Relaxed structures: Pm-3m CsBr(110) on Pm-3m SrMnO3(110)

3 cells of CsBr(110) on 2 of SrMnO3(110), with [1-11] along [001]; the film is strained by +2.4% and +2.4% in the plane and −1.2% along its normal. The learned potential PET-MAD placed the film on the substrate, for up to three pairs of terminations. DFT then relaxed up to 6 Å on each side of the interface, with the rest of the substrate held and the rest of the film rigid, and the same atoms of each slab alone.

The slab of Pm-3m SrMnO3(110) alone (36 Mn, 108 O and 36 Sr atoms), relaxed in r2SCAN+rVV10:
180
Lattice="0 7.5774 0 -10.716 0 0 0 0 38.4" pbc="T T F"
O -6.655 3.787 7.21
O -1.297 3.787 7.21
O -6.654 7.577 7.21
O -1.296 7.577 7.21
Sr -7.904 1.896 8.176
Sr -2.546 1.896 8.176
Sr -7.904 5.684 8.174
Sr -2.546 5.684 8.174
O -10.466 1.893 8.376
O -5.107 1.893 8.376
Mn -5.434 3.79 8.45
Mn -0.076 3.79 8.45
O -10.466 5.68 8.374
O -5.108 5.68 8.374
Mn -5.434 0.001 8.45
Mn -0.076 0.001 8.45
O -9.2 3.788 9.496
O -3.842 3.788 9.496
O -9.199 7.576 9.494
O -3.841 7.576 9.494
O -6.555 -0.001 9.888
O -1.197 -0.001 9.888
O -6.555 3.789 9.888
O -1.197 3.789 9.888
Mn -8.014 0 11.037
Mn -2.656 0 11.037
O -8.027 1.894 11.036
O -2.669 1.894 11.036
Mn -8.015 3.789 11.036
Mn -2.657 3.789 11.036
O -8.028 5.683 11.038
O -2.67 5.683 11.038
Sr -10.669 1.895 11.074
Sr -5.311 1.895 11.074
Sr -10.668 5.682 11.074
Sr -5.311 5.682 11.074
O -9.409 0 12.329
O -4.051 0 12.329
O -9.409 3.788 12.329
O -4.051 3.788 12.329
O -6.737 0.001 12.457
O -1.379 0.001 12.457
O -6.737 3.789 12.457
O -1.379 3.789 12.457
Mn -5.358 0 13.74
Mn 0 0 13.74
Sr -8.037 1.894 13.74
O -5.358 1.894 13.74
Sr -2.679 1.894 13.74
O 0 1.894 13.74
Mn -5.358 3.789 13.74
Mn 0 3.789 13.74
Sr -8.037 5.683 13.74
O -5.358 5.683 13.74
Sr -2.679 5.683 13.74
O 0 5.683 13.74
O -9.377 0 15.079
O -6.697 0 15.079
O -4.019 0 15.079
O -1.339 0 15.079
O -9.377 3.789 15.079
O -6.697 3.789 15.079
O -4.019 3.789 15.079
O -1.339 3.789 15.079
Mn -8.037 0 16.419
Mn -2.679 0 16.419
O -8.037 1.894 16.419
Sr -5.358 1.894 16.419
O -2.679 1.894 16.419
Sr 0 1.894 16.419
Mn -8.037 3.789 16.419
Mn -2.679 3.789 16.419
O -8.037 5.683 16.419
Sr -5.358 5.683 16.419
O -2.679 5.683 16.419
Sr 0 5.683 16.419
O -9.377 0 17.759
O -6.697 0 17.759
O -4.019 0 17.759
O -1.339 0 17.759
O -9.377 3.789 17.759
O -6.697 3.789 17.759
O -4.019 3.789 17.759
O -1.339 3.789 17.759
Mn -5.358 0 19.098
Mn 0 0 19.098
Sr -8.037 1.894 19.098
O -5.358 1.894 19.098
Sr -2.679 1.894 19.098
O 0 1.894 19.098
Mn -5.358 3.789 19.098
Mn 0 3.789 19.098
Sr -8.037 5.683 19.098
O -5.358 5.683 19.098
Sr -2.679 5.683 19.098
O 0 5.683 19.098
O -9.377 0 20.438
O -6.697 0 20.438
O -4.019 0 20.438
O -1.339 0 20.438
O -9.377 3.789 20.438
O -6.697 3.789 20.438
O -4.019 3.789 20.438
O -1.339 3.789 20.438
Mn -8.037 0 21.777
Mn -2.679 0 21.777
O -8.037 1.894 21.777
Sr -5.358 1.894 21.777
O -2.679 1.894 21.777
Sr 0 1.894 21.777
Mn -8.037 3.789 21.777
Mn -2.679 3.789 21.777
O -8.037 5.683 21.777
Sr -5.358 5.683 21.777
O -2.679 5.683 21.777
Sr 0 5.683 21.777
O -9.377 0 23.116
O -6.697 0 23.116
O -4.019 0 23.116
O -1.339 0 23.116
O -9.377 3.789 23.116
O -6.697 3.789 23.116
O -4.019 3.789 23.116
O -1.339 3.789 23.116
Mn -5.358 0 24.456
Mn 0 0 24.456
Sr -8.037 1.894 24.456
O -5.358 1.894 24.456
Sr -2.679 1.894 24.456
O 0 1.894 24.456
Mn -5.358 3.789 24.456
Mn 0 3.789 24.456
Sr -8.037 5.683 24.456
O -5.358 5.683 24.456
Sr -2.679 5.683 24.456
O 0 5.683 24.456
O -9.402 3.793 25.821
O -6.705 3.789 25.767
O -4.017 3.789 25.765
O -1.319 3.792 25.819
O -9.37 7.571 25.777
O -6.675 7.576 25.82
O -4.048 7.576 25.823
O -1.356 7.573 25.778
Mn -8.099 0.002 27.114
Mn -2.625 0.002 27.111
O -8.035 1.888 27.137
O -2.696 1.887 27.14
Sr -0.005 1.873 27.122
Sr -5.363 1.959 27.074
Sr -5.363 5.613 27.084
Sr -0.005 5.706 27.121
Mn -7.993 3.788 27.155
Mn -2.734 3.788 27.153
O -8.023 5.688 27.155
O -2.703 5.689 27.155
O -9.394 0.003 28.398
O -1.33 0.003 28.399
O -6.639 3.771 28.393
O -4.085 3.775 28.392
O -6.817 0.011 28.611
O -3.917 0.009 28.619
O -9.222 3.788 28.573
O -1.508 3.786 28.568
Mn -5.37 0.004 29.57
Mn -0.012 3.789 29.632
Sr -8.064 1.903 29.846
Sr -2.685 1.911 29.845
Sr -8.078 5.689 29.842
Sr -2.67 5.678 29.837
Mn -0.023 0.006 30.041
O -5.372 1.726 30.047
O -0.016 1.987 29.958
Mn -5.379 3.818 30.042
O -0.017 5.594 29.951
O -5.375 5.817 29.992
O -9.324 0.004 30.985
O -1.437 0.003 30.985
O -6.797 3.802 30.977
O -3.96 3.802 30.978

The strained slab of Pm-3m CsBr(110) alone (18 Br and 18 Cs atoms), relaxed in r2SCAN+rVV10:
36
Lattice="0 7.5774 0 -10.716 0 0 0 0 28" pbc="T T F"
Cs -6.007 0.969 6.53
Br -2.468 2.249 6.524
Cs -9.586 3.504 6.549
Br -6.026 4.771 6.519
Cs -2.446 6.024 6.543
Br -9.609 7.3 6.527
Cs -0.681 0.99 9.513
Br -7.806 2.237 9.494
Cs -4.25 3.503 9.523
Br -0.668 4.769 9.501
Cs -7.807 6.028 9.498
Br -4.239 7.291 9.498
Cs -6.029 0.981 12.516
Br -2.456 2.244 12.516
Cs -9.601 3.507 12.516
Br -6.029 4.769 12.516
Cs -2.456 6.032 12.516
Br -9.601 7.295 12.516
Cs -0.67 0.981 15.5
Br -7.814 2.244 15.5
Cs -4.242 3.507 15.5
Br -0.67 4.769 15.5
Cs -7.814 6.032 15.5
Br -4.242 7.295 15.5
Cs -6.016 0.99 18.496
Br -2.464 2.242 18.5
Cs -9.588 3.516 18.496
Br -6.036 4.768 18.5
Cs -2.444 6.042 18.496
Br -9.608 7.294 18.5
Cs -0.67 0.98 21.467
Br -7.815 2.238 21.481
Cs -4.242 3.505 21.467
Br -0.671 4.764 21.481
Cs -7.814 6.031 21.467
Br -4.243 7.29 21.481
